Relaxed structures: Fm-3m Au(111) on Fd-3m Bi2Sn2O7(110)

11 cells of Au(111) on 1 of Bi2Sn2O7(110), with [2-31] along [1-10]; the film is strained by +2.7% and −3.7% in the plane and +0.7% along its normal. The learned potential PET-MAD placed the film on the substrate, for up to three pairs of terminations. DFT then relaxed up to 6 Å on each side of the interface, with the rest of the substrate held and the rest of the film rigid, and the same atoms of each slab alone.

The interface (55 Au, 20 Bi, 70 O and 20 Sn atoms), relaxed in r2SCAN+rVV10:
165
Lattice="7.5026 0 0 0 10.6103 0 0 0 44.8" pbc="T T F"
O 1.162 7.92 6.695
O 5.667 8.4 6.765
Bi 3.982 9.717 7.081
Sn 7.355 9.354 7.247
O 1.327 0.117 7.445
O 5.915 0.245 7.508
Bi 1.624 6.994 8.519
O 3.705 0.93 8.64
O 3.426 8.52 8.754
Sn 1.729 1.243 9.049
O 4.085 4.672 8.971
O 7.471 2.264 9.068
O 7.377 5.555 9.115
O 0.13 8.498 9.08
Sn 5.66 1.369 9.16
Bi 5.396 6.329 9.194
O 2.171 2.694 10.446
O 1.603 10.588 10.618
O 5.955 10.568 10.554
O 5.252 2.572 10.693
Bi 0.252 4.082 10.784
Sn 3.759 3.959 10.854
Bi 3.635 9.12 10.986
Sn 7.491 9.263 10.965
O 5.225 5.378 11.234
O 2.199 5.226 11.299
O 1.601 8.015 11.307
O 5.96 7.955 11.274
O 3.751 0 12.793
Bi 1.876 1.326 12.793
Bi 5.627 1.326 12.793
O 0 2.653 12.793
O 3.751 3.116 12.793
O 0 5.769 12.793
Sn 1.876 6.631 12.793
Sn 5.627 6.631 12.793
O 3.751 7.494 12.793
O 0 10.147 12.793
O 2.203 5.305 14.341
O 5.299 5.305 14.341
O 1.548 7.958 14.341
O 5.955 7.958 14.341
Bi 0 3.979 14.669
Sn 3.751 3.979 14.669
Sn 0 9.284 14.669
Bi 3.751 9.284 14.669
O 1.548 0 14.996
O 5.955 0 14.996
O 2.203 2.653 14.996
O 5.299 2.653 14.996
O 3.751 0.463 16.544
Sn 1.876 1.326 16.544
Sn 5.627 1.326 16.544
O 0 2.189 16.544
O 3.751 4.842 16.544
O 0 5.305 16.544
Bi 1.876 6.631 16.544
Bi 5.627 6.631 16.544
O 3.751 7.958 16.544
O 0 8.421 16.544
O 1.548 0 18.092
O 5.955 0 18.092
O 2.203 2.653 18.092
O 5.299 2.653 18.092
Bi 0 3.979 18.42
Sn 3.751 3.979 18.42
Sn 0 9.284 18.42
Bi 3.751 9.284 18.42
O 2.203 5.305 18.748
O 5.299 5.305 18.748
O 1.548 7.958 18.748
O 5.955 7.958 18.748
Bi 5.819 1.135 20.221
Bi 2.055 1.582 20.341
O 0.116 2.625 20.304
O 7.496 5.767 20.259
Sn 1.833 6.617 20.28
Sn 5.645 6.604 20.295
O 3.744 7.456 20.315
O 7.364 10.112 20.289
O 3.904 10.519 20.317
O 3.642 3.237 20.363
O 5.321 5.23 21.796
O 1.517 8.021 21.753
O 5.918 7.99 21.799
O 2.269 5.44 21.903
Bi 3.754 9.053 22.023
Sn 7.482 9.284 22.172
Sn 3.732 4.048 22.315
O 5.944 0.064 22.447
Bi 7.236 4.013 22.388
O 2.249 2.632 22.48
O 1.545 10.576 22.474
O 5.306 2.823 22.826
Sn 1.795 1.315 23.919
Sn 5.713 1.256 24.044
O 0.099 5.433 24.04
Bi 2.05 6.372 23.981
O 0.01 2.229 24.071
O 7.341 8.492 24.061
O 3.474 4.819 24.18
O 3.988 8.328 24.247
O 3.734 0.921 24.412
Bi 5.842 6.882 24.373
O 1.515 0.062 25.456
O 5.993 0.007 25.556
Bi 3.515 9.658 25.87
Sn 0.03 9.312 25.968
O 6.289 7.687 26.314
O 1.779 8.199 26.28
Au 0.468 2.243 28.338
Au 3.176 3.168 28.304
Au 5.868 4.075 28.298
Au 5.265 1.295 28.376
Au 1.06 5.013 28.357
Au 3.753 5.928 28.4
Au 6.43 6.889 28.433
Au 2.544 0.397 28.515
Au 1.802 7.923 28.476
Au 7.331 10.021 28.543
Au 4.578 9.024 28.603
Au 2.132 1.953 30.847
Au 4.859 2.887 30.812
Au 0.059 3.834 30.818
Au 2.79 4.779 30.845
Au 5.532 5.747 30.813
Au 0.75 6.701 30.778
Au 3.475 7.644 30.822
Au 4.207 0.027 30.886
Au 6.927 0.982 30.863
Au 6.249 8.648 30.856
Au 1.478 9.621 30.858
Au 1.099 0.631 33.206
Au 3.827 1.595 33.206
Au 6.555 2.56 33.206
Au 1.781 3.525 33.206
Au 4.509 4.489 33.206
Au 7.237 5.454 33.206
Au 2.463 6.418 33.206
Au 5.191 7.383 33.206
Au 0.416 8.347 33.206
Au 3.145 9.312 33.206
Au 5.873 10.277 33.206
Au 2.691 0.315 35.593
Au 5.419 1.279 35.593
Au 0.645 2.244 35.593
Au 3.373 3.208 35.593
Au 6.101 4.173 35.593
Au 1.327 5.138 35.593
Au 4.055 6.102 35.593
Au 6.783 7.067 35.593
Au 2.009 8.031 35.593
Au 4.737 8.996 35.593
Au 7.465 9.96 35.593
Au 7.011 0.954 37.981
Au 2.236 1.918 37.981
Au 4.965 2.883 37.981
Au 0.19 3.847 37.981
Au 2.919 4.812 37.981
Au 5.647 5.777 37.981
Au 0.872 6.741 37.981
Au 3.601 7.706 37.981
Au 6.329 8.67 37.981
Au 1.554 9.635 37.981
Au 4.283 10.599 37.981

The slab of Fd-3m Bi2Sn2O7(110) alone (20 Bi, 70 O and 20 Sn atoms), relaxed in r2SCAN+rVV10:
110
Lattice="7.5026 0 0 0 10.6103 0 0 0 33.6" pbc="T T F"
O 1.162 7.92 6.93
O 5.667 8.4 7
Bi 3.982 9.717 7.317
Sn 7.355 9.354 7.483
O 1.327 0.117 7.68
O 5.915 0.245 7.744
Bi 1.624 6.994 8.755
O 3.705 0.93 8.875
O 3.426 8.52 8.989
O 4.085 4.672 9.207
Sn 1.729 1.243 9.284
O 7.471 2.264 9.304
O 0.13 8.498 9.316
Sn 5.66 1.369 9.395
O 7.377 5.555 9.351
Bi 5.396 6.329 9.43
O 2.171 2.694 10.681
O 5.955 10.568 10.79
O 5.252 2.572 10.928
O 1.603 10.588 10.854
Bi 0.252 4.082 11.02
Sn 3.759 3.959 11.089
Bi 3.635 9.12 11.221
Sn 7.491 9.263 11.201
O 2.199 5.226 11.535
O 5.225 5.378 11.469
O 1.601 8.015 11.542
O 5.96 7.955 11.509
O 3.751 0 13.028
Bi 1.876 1.326 13.028
Bi 5.627 1.326 13.028
O 0 2.653 13.028
O 3.751 3.116 13.028
O 0 5.769 13.028
Sn 1.876 6.631 13.028
Sn 5.627 6.631 13.028
O 3.751 7.494 13.028
O 0 10.147 13.028
O 2.203 5.305 14.576
O 5.299 5.305 14.576
O 1.548 7.958 14.576
O 5.955 7.958 14.576
Bi 0 3.979 14.904
Sn 3.751 3.979 14.904
Sn 0 9.284 14.904
Bi 3.751 9.284 14.904
O 1.548 0 15.232
O 5.955 0 15.232
O 2.203 2.653 15.232
O 5.299 2.653 15.232
O 3.751 0.463 16.78
Sn 1.876 1.326 16.78
Sn 5.627 1.326 16.78
O 0 2.189 16.78
O 3.751 4.842 16.78
O 0 5.305 16.78
Bi 1.876 6.631 16.78
Bi 5.627 6.631 16.78
O 3.751 7.958 16.78
O 0 8.421 16.78
O 1.548 0 18.328
O 5.955 0 18.328
O 2.203 2.653 18.328
O 5.299 2.653 18.328
Bi 0 3.979 18.655
Sn 3.751 3.979 18.655
Sn 0 9.284 18.655
Bi 3.751 9.284 18.655
O 2.203 5.305 18.983
O 5.299 5.305 18.983
O 1.548 7.958 18.983
O 5.955 7.958 18.983
Bi 1.677 1.151 20.457
O 7.376 2.614 20.549
O 0.01 5.77 20.482
Sn 1.863 6.602 20.531
Sn 5.67 6.617 20.506
O 3.76 7.452 20.547
O 0.121 10.145 20.52
Bi 5.439 1.588 20.595
O 3.853 3.232 20.6
O 3.575 10.478 20.6
O 2.191 5.238 22.041
O 1.606 8.025 21.997
O 6.004 7.997 21.975
O 5.246 5.428 22.12
Bi 3.686 9.053 22.282
Sn 0.012 9.281 22.376
Sn 3.767 4.049 22.565
O 1.557 0.053 22.71
O 5.198 2.586 22.716
Bi 0.286 4.046 22.662
O 5.953 10.543 22.797
O 2.188 2.842 23.124
Bi 5.485 6.4 24.148
Sn 5.653 1.318 24.195
O 0.164 8.489 24.248
Sn 1.745 1.245 24.317
O 7.451 2.232 24.279
O 7.407 5.49 24.28
O 4.101 4.818 24.413
O 3.422 8.484 24.634
O 3.712 0.895 24.723
Bi 1.697 7.008 24.846
O 5.934 0.215 25.85
O 1.335 0.099 25.891
Sn 7.37 9.331 26.084
Bi 4 9.683 26.285
O 5.688 8.35 26.526
O 1.198 7.933 26.654

The strained slab of Fm-3m Au(111) alone (55 Au atoms), relaxed in r2SCAN+rVV10:
55
Lattice="7.5026 0 0 0 10.6103 0 0 0 23.04" pbc="T T F"
Au 2.515 0.305 6.742
Au 5.244 1.27 6.742
Au 0.47 2.235 6.743
Au 3.198 3.199 6.744
Au 5.926 4.163 6.744
Au 1.152 5.129 6.744
Au 3.881 6.094 6.744
Au 6.609 7.058 6.743
Au 1.834 8.022 6.743
Au 4.563 8.988 6.742
Au 7.291 9.952 6.742
Au 6.895 0.96 9.182
Au 2.12 1.924 9.182
Au 4.849 2.889 9.182
Au 0.075 3.854 9.182
Au 2.803 4.819 9.183
Au 5.532 5.783 9.182
Au 0.757 6.748 9.182
Au 3.485 7.713 9.182
Au 6.213 8.677 9.182
Au 1.439 9.642 9.182
Au 4.167 10.606 9.182
Au 1.036 0.644 11.558
Au 3.764 1.609 11.558
Au 6.492 2.573 11.558
Au 1.718 3.538 11.558
Au 4.446 4.502 11.558
Au 7.174 5.467 11.558
Au 2.4 6.431 11.558
Au 5.128 7.396 11.558
Au 0.354 8.361 11.558
Au 3.082 9.325 11.558
Au 5.81 10.29 11.558
Au 2.628 0.328 13.945
Au 5.356 1.292 13.945
Au 0.582 2.257 13.945
Au 3.31 3.221 13.945
Au 6.039 4.186 13.945
Au 1.264 5.151 13.945
Au 3.992 6.115 13.945
Au 6.721 7.08 13.945
Au 1.946 8.044 13.945
Au 4.675 9.009 13.945
Au 7.403 9.973 13.945
Au 4.22 0.002 16.333
Au 6.948 0.967 16.333
Au 2.174 1.931 16.333
Au 4.902 2.896 16.333
Au 0.128 3.861 16.333
Au 2.856 4.825 16.333
Au 5.584 5.79 16.333
Au 0.81 6.754 16.333
Au 3.538 7.719 16.333
Au 6.266 8.683 16.333
Au 1.492 9.648 16.333
